Relaxed point defects in Hf2InN (P63/mmc)

Each is one defect in a periodic cell, named by the atoms that it adds and removes. Nearby atoms may have rearranged, and its site needn't be the most stable one. Unless it was free, the lattice is the bulk crystal's, which may come from another functional.

One interstitial Al atom (AlHf36In18N18), relaxed in LDA with the lattice free:
73
Lattice="4.8118 8.3344 0 4.8118 -8.3344 0 0 -0.0001 -14.5076" pbc="T T T"
N 0.002 -0.001 -14.501
N 3.198 0.006 -14.486
N 6.429 0.006 -14.486
N 1.606 2.764 -14.486
N 4.813 2.777 -14.484
N 8.021 2.764 -14.486
N 3.221 5.561 -14.486
N 6.406 5.561 -14.486
Hf 4.813 -4.593 -13.327
Hf 3.243 -1.872 -13.327
Hf 6.384 -1.872 -13.327
Hf 4.813 0.925 -13.267
Hf 3.21 3.703 -13.267
Hf 6.417 3.703 -13.267
Hf 1.583 0.912 -13.193
Hf 8.044 0.912 -13.193
Hf 4.813 6.507 -13.193
In 4.813 -5.96 -10.858
In 3.17 -3.728 -10.858
In 6.456 -3.728 -10.858
In 2.059 -1.189 -10.858
In 7.568 -1.189 -10.858
In 4.813 -0.882 -10.858
Al 0.002 -0.001 -10.858
In 3.248 1.873 -10.858
In 6.379 1.873 -10.858
In 4.813 4.585 -10.858
Hf 1.583 0.912 -8.523
Hf 8.044 0.912 -8.523
Hf 4.813 6.507 -8.523
Hf 4.813 -4.593 -8.389
Hf 3.243 -1.872 -8.389
Hf 6.384 -1.872 -8.389
Hf 4.813 0.925 -8.449
Hf 3.21 3.703 -8.449
Hf 6.417 3.703 -8.449
N 0.002 -0.001 -7.215
N 3.198 0.006 -7.23
N 6.429 0.006 -7.23
N 1.606 2.764 -7.23
N 4.813 2.777 -7.232
N 8.021 2.764 -7.23
N 3.221 5.562 -7.23
N 6.406 5.562 -7.23
N 4.813 -2.779 -7.148
Hf 4.813 -6.49 -6.017
Hf 3.196 -3.713 -5.982
Hf 6.431 -3.713 -5.982
Hf 1.6 -0.924 -6.017
Hf 4.813 -0.911 -5.982
Hf 8.027 -0.924 -6.017
Hf 3.206 1.849 -6.014
Hf 6.421 1.849 -6.014
Hf 4.813 4.633 -6.014
In 4.813 -4.634 -3.604
In 3.207 -1.852 -3.604
In 6.42 -1.852 -3.604
In 1.598 0.921 -3.604
In 4.813 0.942 -3.604
In 8.029 0.921 -3.604
In 3.224 3.694 -3.604
In 6.402 3.694 -3.604
In 4.813 6.49 -3.604
Hf 4.813 -6.49 -1.191
Hf 3.196 -3.713 -1.226
Hf 6.431 -3.713 -1.226
Hf 1.6 -0.924 -1.191
Hf 4.813 -0.911 -1.226
Hf 8.027 -0.924 -1.191
Hf 3.206 1.849 -1.194
Hf 6.421 1.849 -1.194
Hf 4.813 4.633 -1.194
N 4.813 -2.779 -0.06
